Relaxed point defects in RhPSb (P21/c)

Each is one defect in a periodic cell, named by the atoms that it adds and removes. Nearby atoms may have rearranged, and its site needn't be the most stable one. Unless it was free, the lattice is the bulk crystal's, which may come from another functional.

One Rh vacancy (P24Rh23Sb24, charge -3, atomic moments summing to 1.5 μB), relaxed in r2SCAN+rVV10:
71
Lattice="1.1984 0 11.4333 8.7316 -6.183 -5.7012 8.7316 6.183 -5.7012" pbc="T T T"
P 16.1 0.836 -10.417
Sb 14.408 -0.767 -9.362
Rh 14.182 0.106 -6.865
P 16.311 -0.84 -6.664
Sb 13.179 -2.32 -6.508
P 10.177 -0.841 -6.522
Sb 10.489 -3.85 -4.881
Sb 10.532 2.276 -4.869
P 13.584 0.837 -4.704
P 7.526 0.831 -4.576
Rh 15.728 -0.097 -4.511
Rh 6.701 -3.216 -3.996
Rh 12.933 -3.19 -4.019
Rh 6.701 3.005 -4.007
Rh 12.95 3.02 -3.993
Sb 11.772 -0.778 -3.844
P 8.857 3.933 -3.839
P 8.849 -2.259 -3.749
Sb 5.738 -0.756 -3.652
Sb 9.113 0.78 -2.278
Sb 9.248 -5.414 -2.035
Sb 15.465 0.776 -2.02
P 12.325 -3.918 -1.863
P 6.103 2.258 -1.857
P 12.326 2.252 -1.878
P 6.099 -3.938 -1.848
Rh 8.235 3.202 -1.675
Rh 8.225 -3.031 -1.639
Rh 5.439 0.098 -1.155
Rh 11.597 0.099 -1.246
Rh 17.885 0.1 -1.139
P 7.579 -0.842 -0.974
P 13.734 -0.829 -1.026
Sb 4.437 -2.322 -0.784
Sb 10.643 -2.314 -0.791
Sb 10.664 3.849 -0.793
Sb 8.001 -3.861 0.848
Sb 8.011 2.306 0.799
Sb 14.209 2.321 0.823
P 11.05 0.836 0.935
P 4.88 0.845 1.004
Rh 0.777 -0.1 1.173
Rh 7.015 -0.104 1.186
Rh 13.196 -0.093 1.161
Rh 10.422 -3.189 1.713
Rh 10.412 2.987 1.703
P 6.353 -2.241 1.894
P 12.554 -2.247 1.881
P 6.332 3.926 1.867
P 12.555 3.939 1.893
Sb 3.195 -0.769 2.059
Sb 9.433 -0.76 2.114
Sb 9.412 5.405 2.074
Sb 6.784 0.779 3.697
Sb 12.946 0.757 3.695
P 9.836 -3.925 3.873
P 9.85 2.238 3.89
Rh 5.751 -2.976 4.046
Rh 11.978 -2.994 4.036
Rh 5.729 3.2 4.021
Rh 11.966 3.213 4.04
Rh 2.933 0.103 4.548
Rh 9.209 0.097 4.606
P 5.083 -0.825 4.733
Sb 8.154 3.846 4.929
Sb 8.184 -2.304 4.964
Sb 5.505 2.323 6.516
P 2.353 0.845 6.704
Rh 4.492 -0.095 6.886
Sb 4.239 0.775 9.375
P 2.564 -0.84 10.453

One Rh vacancy (P24Rh23Sb24, charge -2, atomic moments summing to 0.7 μB), relaxed in r2SCAN+rVV10:
71
Lattice="1.1984 0 11.4333 8.7316 -6.183 -5.7012 8.7316 6.183 -5.7012" pbc="T T T"
P 16.102 0.84 -10.416
Sb 14.403 -0.762 -9.369
Rh 14.182 0.098 -6.868
P 16.309 -0.844 -6.668
Sb 13.177 -2.325 -6.503
P 10.178 -0.842 -6.525
Sb 10.497 -3.852 -4.885
Sb 10.535 2.28 -4.873
P 13.585 0.839 -4.707
P 7.534 0.84 -4.57
Rh 15.729 -0.098 -4.52
Rh 6.71 -3.21 -3.989
Rh 12.939 -3.191 -4.011
Rh 6.708 3.007 -4
Rh 12.955 3.02 -3.99
Sb 11.785 -0.78 -3.844
P 8.862 3.937 -3.846
P 8.857 -2.27 -3.747
Sb 5.742 -0.754 -3.642
Sb 9.094 0.775 -2.271
Sb 9.249 -5.421 -2.04
Sb 15.465 0.775 -2.027
P 12.324 -3.922 -1.859
P 6.101 2.253 -1.857
P 12.324 2.252 -1.877
P 6.096 -3.944 -1.845
Rh 8.231 3.2 -1.686
Rh 8.222 -3.038 -1.647
Rh 11.585 0.103 -1.243
Rh 5.438 0.097 -1.145
Rh 17.888 0.099 -1.138
P 7.57 -0.856 -0.973
P 13.732 -0.831 -1.038
Sb 4.433 -2.325 -0.782
Sb 10.641 -2.321 -0.793
Sb 10.661 3.848 -0.787
Sb 8.003 -3.863 0.847
Sb 8.01 2.315 0.799
Sb 14.211 2.326 0.819
P 11.044 0.841 0.944
P 4.883 0.848 1.008
Rh 13.181 -0.087 1.138
Rh 0.778 -0.098 1.166
Rh 7.021 -0.101 1.179
Rh 10.422 -3.188 1.716
Rh 10.413 2.99 1.713
P 6.356 -2.241 1.892
P 12.551 -2.244 1.878
P 6.333 3.93 1.869
P 12.558 3.944 1.891
Sb 3.196 -0.768 2.063
Sb 9.435 -0.761 2.126
Sb 9.412 5.409 2.075
Sb 6.783 0.776 3.698
Sb 12.942 0.756 3.688
P 9.836 -3.925 3.874
P 9.849 2.239 3.895
Rh 5.749 -2.978 4.042
Rh 11.977 -2.992 4.031
Rh 5.727 3.197 4.02
Rh 11.962 3.214 4.033
Rh 2.933 0.098 4.555
Rh 9.211 0.101 4.621
P 5.082 -0.829 4.733
Sb 8.153 3.85 4.932
Sb 8.184 -2.304 4.968
Sb 5.506 2.328 6.517
P 2.354 0.846 6.706
Rh 4.496 -0.092 6.883
Sb 4.241 0.778 9.373
P 2.566 -0.839 10.451

One Sb vacancy (P24Rh24Sb23, charge +1), relaxed in r2SCAN+rVV10:
71
Lattice="1.1984 0 11.4333 8.7316 -6.183 -5.7012 8.7316 6.183 -5.7012" pbc="T T T"
P 16.105 0.848 -10.422
Sb 14.42 -0.775 -9.368
Rh 14.147 0.107 -6.851
P 16.291 -0.86 -6.675
Sb 13.14 -2.315 -6.469
Sb 10.525 -3.837 -4.885
Sb 10.507 2.29 -4.894
P 13.753 1.013 -4.815
P 7.386 0.843 -4.699
Rh 9.456 -0.093 -4.486
Rh 15.691 -0.108 -4.51
Rh 12.987 -3.27 -3.989
Rh 6.705 -3.197 -4.021
Rh 6.712 2.992 -4.012
Rh 12.942 2.96 -4.019
P 8.836 -2.225 -3.8
P 8.854 3.932 -3.829
Sb 5.69 -0.777 -3.656
Sb 9.24 -5.418 -2.027
Sb 9.263 0.768 -2.046
Sb 15.461 0.755 -2.011
P 12.343 -3.965 -1.853
P 6.099 -3.926 -1.871
P 6.097 2.266 -1.864
P 12.336 2.234 -1.828
Rh 8.223 -2.995 -1.669
Rh 8.234 3.192 -1.678
Rh 5.443 0.113 -1.156
Rh 11.617 0.129 -1.134
Rh 17.887 0.098 -1.135
P 13.735 -0.853 -1.04
P 7.585 -0.838 -0.966
Sb 4.426 -2.305 -0.822
Sb 10.663 -2.3 -0.846
Sb 10.656 3.852 -0.788
Sb 8.007 -3.847 0.822
Sb 8.015 2.318 0.809
Sb 14.213 2.315 0.818
P 4.853 0.845 0.983
P 11.067 0.844 0.969
Rh 0.775 -0.098 1.169
Rh 6.993 -0.091 1.186
Rh 13.204 -0.111 1.165
Rh 10.419 -3.201 1.691
Rh 10.416 2.985 1.714
P 6.343 -2.233 1.899
P 12.545 -2.249 1.879
P 6.356 3.912 1.898
P 12.544 3.935 1.889
Sb 3.168 -0.779 2.06
Sb 9.421 -0.785 2.072
Sb 9.406 5.406 2.074
Sb 6.756 0.761 3.684
Sb 12.941 0.766 3.667
P 9.822 -3.94 3.853
P 9.826 2.242 3.874
Rh 5.73 -2.992 4.024
Rh 11.946 -2.992 4.039
Rh 5.74 3.173 4.026
Rh 11.951 3.192 4.042
Rh 2.928 0.082 4.554
Rh 9.163 0.095 4.581
P 5.064 -0.851 4.743
P 11.32 -0.845 4.803
Sb 8.151 -2.331 4.916
Sb 8.14 3.863 4.931
Sb 5.489 2.32 6.525
P 2.342 0.842 6.691
Rh 4.476 -0.105 6.888
Sb 4.229 0.779 9.379
P 2.558 -0.844 10.457

One Sb vacancy (P24Rh24Sb23, charge -1, atomic moments summing to 1.4 μB), relaxed in r2SCAN+rVV10:
71
Lattice="1.1984 0 11.4333 8.7316 -6.183 -5.7012 8.7316 6.183 -5.7012" pbc="T T T"
P 16.1 0.845 -10.427
Sb 14.424 -0.772 -9.359
Rh 14.177 0.105 -6.855
P 16.308 -0.845 -6.678
P 10.129 -0.841 -6.613
Sb 13.16 -2.304 -6.457
Sb 10.522 -3.838 -4.887
Sb 10.517 2.282 -4.893
P 7.38 0.842 -4.709
P 13.576 0.818 -4.708
Rh 9.444 -0.089 -4.503
Rh 15.719 -0.102 -4.527
Rh 12.976 -3.267 -3.987
Rh 6.71 -3.195 -4.018
Rh 6.708 2.994 -4.012
Rh 12.932 2.983 -4.003
P 8.851 -2.222 -3.805
P 8.856 3.924 -3.837
Sb 5.693 -0.774 -3.657
Sb 9.285 0.764 -2.056
Sb 9.25 -5.413 -2.037
Sb 15.455 0.759 -2.036
P 6.11 -3.938 -1.862
P 6.101 2.273 -1.859
P 12.344 -3.962 -1.847
P 12.332 2.225 -1.848
Rh 8.234 -2.991 -1.673
Rh 8.246 3.192 -1.682
Rh 5.444 0.111 -1.16
P 13.721 -0.84 -1.064
Rh 11.623 0.138 -1.113
Rh 17.889 0.103 -1.142
P 7.59 -0.832 -0.971
Sb 4.445 -2.325 -0.797
Sb 10.668 -2.289 -0.849
Sb 10.666 3.847 -0.787
Sb 7.995 -3.861 0.814
Sb 8.01 2.322 0.804
Sb 14.219 2.317 0.818
P 4.845 0.844 0.981
P 11.074 0.848 0.982
Rh 0.776 -0.094 1.166
Rh 6.988 -0.091 1.178
Rh 13.215 -0.1 1.183
Rh 10.415 -3.189 1.692
Rh 10.415 2.992 1.717
P 6.325 -2.248 1.878
P 12.548 -2.239 1.883
P 6.344 3.925 1.88
P 12.548 3.934 1.889
Sb 3.166 -0.775 2.062
Sb 9.418 -0.771 2.071
Sb 9.408 5.413 2.069
Sb 6.752 0.761 3.676
Sb 12.957 0.762 3.68
P 9.823 -3.928 3.849
P 9.823 2.247 3.869
Rh 5.734 -2.993 4.029
Rh 11.955 -2.991 4.041
Rh 5.74 3.174 4.019
Rh 11.958 3.191 4.043
Rh 2.931 0.086 4.558
Rh 9.148 0.104 4.562
P 5.068 -0.852 4.742
Sb 8.155 -2.321 4.922
Sb 8.14 3.867 4.931
Sb 5.489 2.332 6.521
P 2.341 0.849 6.698
Rh 4.48 -0.099 6.887
Sb 4.231 0.778 9.378
P 2.56 -0.844 10.454

One Sb vacancy (P24Rh24Sb23, charge -3), loosely relaxed in r2SCAN+rVV10:
71
Lattice="1.1984 0 11.4333 8.7316 -6.183 -5.7012 8.7316 6.183 -5.7012" pbc="T T T"
P 16.1 0.849 -10.43
Sb 14.432 -0.759 -9.357
Rh 14.203 0.107 -6.859
P 16.323 -0.84 -6.687
P 10.138 -0.837 -6.581
Sb 13.175 -2.291 -6.456
Sb 10.521 -3.838 -4.889
Sb 10.529 2.25 -4.89
P 7.359 0.852 -4.721
P 13.466 0.626 -4.639
Rh 9.394 -0.084 -4.52
Rh 15.741 -0.096 -4.544
Rh 12.972 -3.256 -3.994
Rh 6.717 -3.188 -4.017
Rh 6.696 3.003 -4.013
Rh 12.943 2.968 -3.999
P 8.87 -2.209 -3.804
P 8.859 3.912 -3.849
Sb 5.69 -0.769 -3.658
Sb 9.31 0.751 -2.071
Sb 15.448 0.762 -2.054
Sb 9.259 -5.406 -2.044
P 6.118 -3.939 -1.863
P 12.339 -3.946 -1.853
P 12.331 2.21 -1.869
P 6.108 2.276 -1.855
Rh 8.244 -2.989 -1.669
Rh 8.261 3.184 -1.692
Rh 5.44 0.108 -1.161
P 13.705 -0.818 -1.078
Rh 17.889 0.109 -1.146
Rh 11.624 0.159 -1.073
P 7.592 -0.828 -0.976
Sb 4.452 -2.347 -0.784
Sb 10.676 -2.265 -0.846
Sb 10.679 3.842 -0.79
Sb 7.994 -3.858 0.81
Sb 8.011 2.328 0.8
Sb 14.227 2.309 0.819
P 4.83 0.84 0.978
P 11.075 0.85 1.003
Rh 0.783 -0.095 1.163
Rh 6.979 -0.084 1.172
Rh 13.221 -0.089 1.216
Rh 10.418 -3.183 1.693
Rh 10.416 3.001 1.721
P 6.316 -2.255 1.871
P 12.551 -2.231 1.888
P 6.344 3.94 1.867
P 12.554 3.927 1.892
Sb 3.172 -0.786 2.059
Sb 9.414 -0.763 2.075
Sb 9.412 5.417 2.066
Sb 6.738 0.768 3.667
Sb 12.967 0.755 3.704
P 9.825 -3.919 3.847
P 9.815 2.252 3.865
Rh 5.739 -2.993 4.035
Rh 11.963 -2.988 4.044
Rh 5.737 3.184 4.01
Rh 11.957 3.188 4.052
Rh 9.119 0.114 4.542
Rh 2.932 0.092 4.556
P 5.068 -0.853 4.741
Sb 8.161 -2.314 4.929
Sb 8.136 3.873 4.928
Sb 5.486 2.341 6.514
P 2.342 0.854 6.701
Rh 4.479 -0.098 6.886
Sb 4.23 0.779 9.379
P 2.559 -0.846 10.45

One Sb vacancy (P24Rh24Sb23, charge -5), relaxed in r2SCAN+rVV10:
71
Lattice="1.1984 0 11.4333 8.7316 -6.183 -5.7012 8.7316 6.183 -5.7012" pbc="T T T"
P 16.096 0.844 -10.423
Sb 14.427 -0.773 -9.346
Rh 14.211 0.118 -6.861
P 16.328 -0.836 -6.689
P 10.13 -0.83 -6.582
Sb 13.149 -2.271 -6.4
Sb 10.533 -3.808 -4.861
Sb 10.533 2.244 -4.886
P 7.349 0.845 -4.736
P 13.481 0.659 -4.639
Rh 9.383 -0.073 -4.517
Rh 15.746 -0.1 -4.546
Rh 12.975 -3.295 -3.991
Rh 6.698 -3.195 -4.017
Rh 6.696 2.996 -4.007
Rh 12.953 2.957 -4.012
P 8.858 3.91 -3.851
P 8.85 -2.213 -3.827
Sb 5.685 -0.766 -3.673
Sb 9.268 -5.4 -2.058
Sb 9.311 0.748 -2.073
Sb 15.448 0.759 -2.053
P 6.118 -3.937 -1.869
P 12.334 -3.931 -1.875
P 12.328 2.208 -1.881
P 6.094 2.281 -1.832
Rh 8.247 -2.99 -1.674
Rh 8.263 3.186 -1.687
Rh 5.443 0.087 -1.169
P 13.703 -0.815 -1.075
Rh 17.892 0.109 -1.142
Rh 11.623 0.162 -1.072
P 7.59 -0.836 -0.99
Sb 4.459 -2.344 -0.782
Sb 10.683 -2.275 -0.844
Sb 10.683 3.849 -0.805
Sb 8.004 -3.865 0.804
Sb 8 2.317 0.809
Sb 14.218 2.315 0.815
P 4.862 0.809 0.987
P 11.078 0.853 1.005
Rh 0.776 -0.093 1.158
Rh 7.008 -0.126 1.159
Rh 13.223 -0.084 1.219
Rh 10.42 -3.183 1.699
Rh 10.411 3.001 1.72
P 6.326 -2.272 1.862
P 12.551 -2.23 1.895
P 6.295 3.923 1.859
P 12.547 3.934 1.89
Sb 3.179 -0.809 2.057
Sb 9.421 -0.764 2.066
Sb 9.408 5.417 2.07
Sb 6.74 0.782 3.652
Sb 12.968 0.755 3.712
P 9.825 -3.914 3.86
P 9.823 2.253 3.864
Rh 5.739 -2.999 4.03
Rh 11.961 -2.984 4.046
Rh 5.731 3.205 4.04
Rh 11.967 3.192 4.052
Rh 9.128 0.115 4.516
Rh 2.929 0.113 4.553
P 5.075 -0.837 4.735
Sb 8.155 -2.3 4.931
Sb 8.141 3.87 4.93
Sb 5.484 2.341 6.522
P 2.341 0.855 6.698
Rh 4.468 -0.089 6.898
Sb 4.237 0.787 9.391
P 2.568 -0.838 10.452

One Sb vacancy (P24Rh24Sb23, charge +2, atomic moments summing to 0.7 μB), relaxed in r2SCAN+rVV10:
71
Lattice="1.1984 0 11.4333 8.7316 -6.183 -5.7012 8.7316 6.183 -5.7012" pbc="T T T"
P 16.108 0.85 -10.425
Sb 14.426 -0.779 -9.359
Rh 14.147 0.106 -6.847
P 16.293 -0.86 -6.672
Sb 13.145 -2.321 -6.472
Sb 10.531 -3.834 -4.878
Sb 10.503 2.287 -4.901
P 13.774 1.03 -4.825
P 7.382 0.848 -4.716
Rh 9.445 -0.097 -4.492
Rh 15.693 -0.108 -4.505
Rh 12.993 -3.275 -3.987
Rh 6.708 -3.201 -4.02
Rh 6.717 2.987 -4.014
Rh 12.943 2.952 -4.02
P 8.835 -2.225 -3.795
P 8.859 3.934 -3.829
Sb 5.692 -0.784 -3.657
Sb 9.238 -5.415 -2.025
Sb 9.265 0.772 -2.043
Sb 15.457 0.76 -2.012
P 12.34 -3.964 -1.853
P 6.098 -3.928 -1.872
P 6.101 2.266 -1.867
P 12.337 2.243 -1.819
Rh 8.22 -2.994 -1.668
Rh 8.237 3.196 -1.679
Rh 5.446 0.112 -1.158
Rh 11.623 0.131 -1.125
Rh 17.887 0.099 -1.137
P 13.753 -0.853 -1.001
P 7.58 -0.843 -0.965
Sb 4.422 -2.307 -0.826
Sb 10.659 -2.301 -0.846
Sb 10.651 3.86 -0.791
Sb 8.01 -3.848 0.822
Sb 8.017 2.316 0.81
Sb 14.214 2.317 0.822
P 4.852 0.844 0.976
P 11.077 0.847 0.975
Rh 0.769 -0.096 1.168
Rh 6.99 -0.092 1.186
Rh 13.21 -0.113 1.18
Rh 10.423 -3.205 1.692
Rh 10.42 2.982 1.708
P 6.345 -2.23 1.904
P 12.55 -2.25 1.886
P 6.359 3.913 1.903
P 12.544 3.939 1.891
Sb 3.165 -0.779 2.056
Sb 9.413 -0.794 2.059
Sb 9.407 5.403 2.075
Sb 6.747 0.759 3.683
Sb 12.942 0.772 3.68
P 9.826 -3.945 3.851
P 9.82 2.241 3.864
Rh 5.727 -2.99 4.023
Rh 11.945 -2.987 4.041
Rh 5.734 3.18 4.029
Rh 11.945 3.195 4.041
Rh 2.925 0.084 4.555
Rh 9.155 0.094 4.57
P 5.055 -0.855 4.741
P 11.289 -0.846 4.773
Sb 8.145 -2.337 4.912
Sb 8.141 3.864 4.927
Sb 5.492 2.318 6.53
P 2.349 0.844 6.691
Rh 4.48 -0.106 6.887
Sb 4.23 0.781 9.38
P 2.555 -0.844 10.457

One Sb vacancy (P24Rh24Sb23, charge -2, atomic moments summing to 0.7 μB), relaxed in r2SCAN+rVV10:
71
Lattice="1.1984 0 11.4333 8.7316 -6.183 -5.7012 8.7316 6.183 -5.7012" pbc="T T T"
P 16.101 0.848 -10.426
Sb 14.428 -0.768 -9.359
Rh 14.184 0.105 -6.855
P 16.31 -0.849 -6.679
P 10.134 -0.845 -6.588
Sb 13.162 -2.302 -6.455
Sb 10.515 -3.84 -4.887
Sb 10.518 2.256 -4.894
P 7.364 0.846 -4.724
P 13.557 0.791 -4.697
Rh 9.405 -0.085 -4.523
Rh 15.724 -0.102 -4.527
Rh 12.972 -3.264 -3.988
Rh 6.713 -3.192 -4.014
Rh 6.698 2.996 -4.009
Rh 12.936 2.99 -4.005
P 8.868 -2.212 -3.799
P 8.856 3.913 -3.843
Sb 5.691 -0.77 -3.66
Sb 9.309 0.751 -2.076
Sb 9.252 -5.416 -2.036
Sb 15.455 0.761 -2.038
P 6.113 -3.939 -1.861
P 12.332 2.215 -1.86
P 6.103 2.274 -1.857
P 12.343 -3.957 -1.845
Rh 8.238 -2.994 -1.666
Rh 8.256 3.183 -1.687
Rh 5.444 0.11 -1.162
P 13.709 -0.83 -1.078
Rh 17.89 0.104 -1.141
Rh 11.632 0.155 -1.087
P 7.596 -0.83 -0.974
Sb 4.445 -2.331 -0.796
Sb 10.674 -2.272 -0.85
Sb 10.673 3.842 -0.789
Sb 7.995 -3.857 0.815
Sb 8.014 2.32 0.799
Sb 14.226 2.315 0.821
P 4.841 0.845 0.979
P 11.08 0.85 0.996
Rh 0.778 -0.099 1.166
Rh 6.984 -0.089 1.172
Rh 13.224 -0.093 1.2
Rh 10.416 -3.185 1.691
Rh 10.413 2.996 1.719
P 6.323 -2.248 1.88
P 12.549 -2.233 1.886
P 6.345 3.924 1.878
P 12.549 3.93 1.89
Sb 3.167 -0.776 2.062
Sb 9.417 -0.767 2.07
Sb 9.408 5.416 2.07
Sb 6.742 0.765 3.669
Sb 12.958 0.753 3.688
P 9.823 -3.923 3.849
P 9.816 2.246 3.864
Rh 5.736 -2.993 4.037
Rh 11.958 -2.994 4.041
Rh 5.739 3.177 4.018
Rh 11.958 3.188 4.044
Rh 9.127 0.111 4.541
Rh 2.932 0.087 4.558
P 5.07 -0.853 4.745
Sb 8.16 -2.314 4.93
Sb 8.138 3.868 4.933
Sb 5.485 2.336 6.519
P 2.339 0.853 6.697
Rh 4.476 -0.1 6.888
Sb 4.228 0.775 9.38
P 2.559 -0.849 10.455

One interstitial Rh atom (P24Rh25Sb24, charge -3), loosely relaxed in r2SCAN+rVV10:
73
Lattice="1.1984 0 11.4333 8.7316 -6.183 -5.7012 8.7316 6.183 -5.7012" pbc="T T T"
P 16.083 0.839 -10.406
Sb 14.419 -0.778 -9.355
Rh 14.151 0.096 -6.892
P 16.285 -0.846 -6.662
Sb 13.163 -2.322 -6.52
Sb 10.498 -3.875 -4.905
Sb 10.501 2.316 -4.868
P 7.393 0.841 -4.681
P 13.561 0.843 -4.739
Rh 9.523 -0.109 -4.507
Rh 15.655 -0.111 -4.519
Rh 6.71 -3.21 -4.008
Rh 12.916 -3.177 -4.048
Rh 6.707 2.993 -3.989
Rh 12.945 2.975 -4.047
P 8.844 -2.267 -3.827
P 8.82 3.938 -3.835
Sb 11.919 -0.781 -3.655
Sb 5.805 -0.79 -3.598
Sb 9.213 -5.402 -2.061
Sb 9.24 0.761 -2.023
Sb 15.443 0.787 -2.019
P 6.106 -3.94 -1.86
P 12.33 -3.893 -1.925
P 12.365 2.211 -1.893
P 6.089 2.243 -1.849
Rh 8.247 -3 -1.664
Rh 8.208 3.179 -1.677
Rh 11.667 0.09 -1.157
Rh 5.47 0.095 -1.143
Rh 17.848 0.089 -1.111
Sb 10.64 3.849 -1.114
P 7.585 -0.854 -0.95
P 13.8 -0.844 -0.95
Sb 4.454 -2.324 -0.803
Sb 10.656 -2.307 -0.815
Sb 8.015 -3.892 0.837
Sb 7.977 2.298 0.805
Sb 14.207 2.339 0.834
P 11.055 0.822 1.005
P 4.86 0.855 0.968
Rh 0.743 -0.1 1.164
Rh 6.99 -0.104 1.2
Rh 13.212 -0.095 1.199
Rh 10.437 -3.164 1.679
Rh 10.265 2.788 1.849
P 6.338 -2.266 1.888
P 12.564 -2.227 1.914
Sb 3.183 -0.786 1.931
P 6.311 3.913 1.861
P 12.591 3.937 1.979
Sb 9.387 -0.79 2.093
Sb 9.135 5.215 2.221
Sb 6.737 0.757 3.694
Sb 12.94 0.778 3.684
P 9.81 -3.956 3.831
P 9.814 2.191 3.947
Rh 5.745 3.205 4.037
Rh 5.724 -2.975 4.052
Rh 11.943 -2.99 4.061
Rh 11.964 3.176 4.105
Rh 2.94 0.193 4.272
Rh 9.143 0.071 4.61
P 11.281 -0.85 4.765
P 5.05 -0.787 4.787
Sb 8.144 -2.345 4.927
Sb 8.147 3.827 4.957
P 2.638 1.095 6.514
Sb 5.528 2.36 6.537
Rh 2.388 -1.052 6.566
Rh 4.748 -0.015 7.014
Sb 4.25 0.781 9.434
P 2.54 -0.846 10.459

One interstitial Sb atom (P24Rh24Sb25, charge +1), loosely relaxed in r2SCAN+rVV10:
73
Lattice="1.1984 0 11.4333 8.7316 -6.183 -5.7012 8.7316 6.183 -5.7012" pbc="T T T"
P 16.009 0.83 -10.395
Sb 14.373 -0.775 -9.304
Rh 14.153 0.118 -6.819
P 16.274 -0.842 -6.615
Sb 13.146 -2.294 -6.444
Sb 10.567 -3.954 -4.971
Sb 10.484 2.363 -4.878
P 7.349 0.861 -4.691
P 13.611 0.94 -4.715
P 8.586 -2.351 -4.59
Rh 9.514 -0.081 -4.547
Rh 15.702 -0.074 -4.477
Rh 6.557 -3.21 -4.024
Rh 12.924 -3.17 -3.95
Rh 6.672 2.997 -3.962
Rh 12.887 3.027 -3.986
P 8.793 3.954 -3.797
Sb 5.652 -0.769 -3.612
Sb 12.032 -0.697 -3.608
P 9.827 -2.089 -2.994
Sb 9.383 0.948 -2.09
Sb 9.238 -5.468 -1.989
Sb 15.443 0.796 -1.99
P 6.103 -3.92 -1.831
P 12.338 -3.937 -1.774
P 6.057 2.275 -1.813
P 12.295 2.286 -1.81
Rh 8.286 -3.113 -1.585
Rh 8.212 3.23 -1.641
Rh 11.685 0.147 -1.105
Rh 17.843 0.109 -1.089
Rh 5.298 0.164 -1.11
Sb 7.615 -0.802 -0.945
P 13.804 -0.824 -0.913
Sb 4.406 -2.299 -0.77
Sb 10.625 3.885 -0.718
Sb 10.772 -2.315 -0.567
Sb 14.124 2.338 0.836
Sb 7.977 -3.854 0.891
Sb 7.938 2.352 0.868
P 11.038 0.859 1.043
P 4.799 0.873 1.052
Rh 0.715 -0.094 1.207
Rh 13.174 -0.082 1.222
Rh 6.91 -0.03 1.342
Rh 10.375 -3.21 1.809
Rh 10.36 2.998 1.757
P 6.275 -2.204 1.929
P 12.528 -2.235 1.924
P 6.304 3.965 1.938
P 12.489 3.952 1.921
Sb 3.138 -0.758 2.111
Sb 9.364 -0.762 2.12
Sb 9.362 5.412 2.125
Sb 12.967 0.818 3.695
Sb 6.708 0.804 3.778
P 9.784 -3.935 3.915
P 9.782 2.262 3.905
Rh 5.656 -2.974 4.047
Rh 11.952 -2.973 4.053
Rh 5.72 3.215 4.089
Rh 11.919 3.207 4.069
Rh 2.904 0.106 4.608
Rh 9.128 0.125 4.595
P 11.3 -0.792 4.72
P 5.028 -0.832 4.79
Sb 8.028 -2.301 4.855
Sb 8.124 3.872 4.983
Sb 5.459 2.325 6.572
P 2.303 0.84 6.765
Rh 4.436 -0.091 6.935
Sb 4.161 0.783 9.394
P 2.507 -0.838 10.48

One interstitial Sb atom (P24Rh24Sb25, charge +3), loosely relaxed in r2SCAN+rVV10:
73
Lattice="1.1984 0 11.4333 8.7316 -6.183 -5.7012 8.7316 6.183 -5.7012" pbc="T T T"
P 16.093 0.885 -10.442
Sb 14.432 -0.718 -9.37
Rh 14.185 0.147 -6.885
P 16.332 -0.768 -6.724
Sb 13.171 -2.282 -6.519
Sb 10.449 -3.843 -4.942
Sb 10.517 2.354 -4.928
P 13.614 0.914 -4.752
P 7.418 0.896 -4.651
Rh 9.523 -0.067 -4.563
Rh 15.803 0.12 -4.607
Rh 6.7 -3.158 -4.041
Rh 12.856 -3.244 -4.003
Rh 6.717 3.047 -3.999
Rh 12.917 3.021 -4.015
P 8.836 -2.207 -3.862
P 8.841 3.968 -3.858
Sb 5.692 -0.757 -3.681
Sb 11.919 -0.736 -3.649
Sb 9.251 -5.35 -2.083
Sb 9.27 0.813 -2.101
Sb 15.501 0.867 -2.042
P 6.116 -3.896 -1.894
P 6.105 2.286 -1.877
P 12.328 2.286 -1.862
P 12.251 -3.858 -1.785
Rh 8.242 -2.936 -1.731
Rh 8.259 3.244 -1.711
Rh 5.421 0.126 -1.241
Rh 17.884 0.147 -1.156
Rh 11.66 0.153 -1.158
P 7.559 -0.815 -1.092
P 13.791 -0.773 -0.949
Sb 4.449 -2.3 -0.82
Sb 10.617 -2.238 -0.785
Sb 10.661 3.908 -0.784
Sb 8.219 2.228 0.676
Sb 8.043 -3.733 0.776
P 4.562 0.736 0.802
Sb 14.22 2.365 0.81
Rh 7.068 -0.177 1.028
P 11.094 0.881 1.013
Rh 0.75 -0.074 1.144
Rh 13.213 -0.035 1.182
Rh 10.418 -3.117 1.709
Rh 10.453 3.035 1.709
P 6.325 -2.223 1.841
P 12.506 -2.141 1.914
P 12.562 3.976 1.891
Sb 6.399 4.104 1.923
Sb 9.463 5.499 2.047
Sb 3.077 -0.821 2.105
Sb 9.384 -0.72 2.091
P 6.046 1.55 2.153
Sb 12.98 0.826 3.672
P 9.823 -3.895 3.844
P 9.843 2.296 3.866
Rh 5.729 -2.933 4.013
Rh 11.944 -2.934 4.037
Rh 11.967 3.237 4.029
Rh 5.666 3.233 4.215
Sb 6.749 0.818 4.409
Rh 9.197 0.148 4.571
Rh 2.924 0.152 4.554
P 11.313 -0.799 4.731
P 4.978 -0.888 4.774
Sb 8.17 -2.302 4.908
Sb 8.178 3.922 4.946
P 2.362 0.928 6.696
Sb 5.462 2.406 6.688
Rh 4.459 -0.065 6.897
Sb 4.185 0.82 9.355
P 2.558 -0.812 10.437
